Relaxed surfaces of Y4CN (C2/m)

Miller indices refer to the conventional cell with roughly a = 12.1 Å, b = 3.6 Å, c = 6.2 Å, beta = 99.8°. A slab's termination, or an adsorbate's site, needn't be the most stable one. Unless it was free, the lattice is the bulk crystal's, which may come from another functional.

A (100) slab (3 C, 3 N and 12 Y atoms), relaxed in r2SCAN:
18
Lattice="3.5692 0 0 0 6.1583 0 0 0 30.0086" pbc="T T F"
Y 0 0.001 7.646
Y 1.785 3.053 7.687
N 0 2.044 9.027
C 1.785 5.118 8.982
Y 1.785 1.031 10.338
Y 0 4.079 10.366
Y 1.785 5.127 13.64
Y 0 2.026 13.67
N 1.785 1.011 15.004
C 0 4.091 15.004
Y 0 6.155 16.339
Y 1.785 3.055 16.369
Y 0 4.103 19.643
Y 1.785 0.992 19.67
C 1.785 3.063 21.027
N 0 6.137 20.982
Y 1.785 5.128 22.322
Y 0 2.021 22.363

A (201) slab (4 C, 4 N and 16 Y atoms), relaxed in r2SCAN with the first 10 atoms held:
24
Lattice="3.5692 0 0 1.7846 9.3603 0 0 0 29.8547" pbc="T T F"
C 1.785 0.103 11.976
Y 1.785 7.794 12.36
Y 1.785 4.104 13.571
N 3.569 2.469 13.946
Y 1.785 0.835 14.322
Y 3.569 6.505 15.533
C 1.785 4.835 15.917
Y 3.569 3.166 16.301
Y 1.785 8.835 17.512
N 3.569 7.201 17.888
Y 1.785 6.329 7.758
C 3.569 4.723 8.199
Y 1.785 3.101 8.408
Y 3.569 8.756 9.639
N 1.785 7.109 9.983
Y 3.569 5.454 10.447
Y 3.569 1.771 11.576
Y 1.785 5.583 18.273
Y 1.785 1.887 19.388
C 3.569 0.206 19.885
Y 3.569 7.899 20.259
Y 3.569 4.189 21.374
N 1.785 2.703 21.634
Y 3.569 1.024 22.093

A (40-1) slab (5 C, 5 N and 20 Y atoms), relaxed in r2SCAN with the first 18 atoms held:
30
Lattice="3.5692 0 0 1.7846 12.7745 0 0 0 31.6413" pbc="T T F"
Y 3.569 2.172 11.946
N 3.569 4.616 12.193
Y 3.569 7.059 12.44
Y 3.569 12.222 13.426
C 1.785 1.896 13.637
Y 1.785 4.345 13.848
Y 1.785 9.508 14.834
N 1.785 11.951 15.081
Y 3.569 1.62 15.327
Y 3.569 6.783 16.314
C 3.569 9.232 16.525
Y 3.569 11.68 16.736
Y 1.785 4.069 17.722
N 1.785 6.512 17.969
Y 1.785 8.955 18.215
Y 3.569 1.344 19.202
C 3.569 3.792 19.413
Y 3.569 6.241 19.624
Y 1.785 10.358 7.908
Y 3.569 7.563 9.05
N 3.569 9.95 9.202
Y 1.785 4.862 10.576
C 1.785 7.306 10.721
Y 1.785 9.753 10.979
Y 3.569 11.501 20.132
N 1.785 0.965 20.901
Y 1.785 3.436 21.12
C 1.785 10.837 21.799
Y 3.569 9.354 22.201
Y 3.569 0.407 22.34

A (31-1) slab (5 C, 5 N and 20 Y atoms), relaxed in r2SCAN:
30
Lattice="7.1178 0 0 3.5388 7.267 0 0 0 25.6777" pbc="T T F"
Y 1.794 2.103 7.712
Y 5.321 2.111 7.739
N 3.539 3.66 7.938
C 7.132 3.673 7.902
Y 5.328 5.389 7.889
Y 8.898 5.396 7.942
Y 3.541 3.815 10.286
Y 7.115 3.786 10.289
C 5.33 5.502 10.279
N 8.885 5.504 10.281
Y 3.541 7.224 10.346
Y 7.109 7.206 10.368
Y 8.864 5.6 12.742
C 0 0 12.839
N 3.559 0 12.839
Y 5.337 5.588 12.769
Y 1.793 1.667 12.936
Y 5.32 1.679 12.909
Y 7.116 0.043 15.332
Y 3.547 0.061 15.31
N 1.772 1.763 15.397
C 5.327 1.765 15.399
Y 3.541 3.481 15.388
Y 7.116 3.452 15.391
Y 1.759 1.871 17.736
N 7.118 3.607 17.74
Y 5.329 1.878 17.788
C 3.524 3.594 17.775
Y 5.336 5.156 17.938
Y 8.863 5.164 17.965
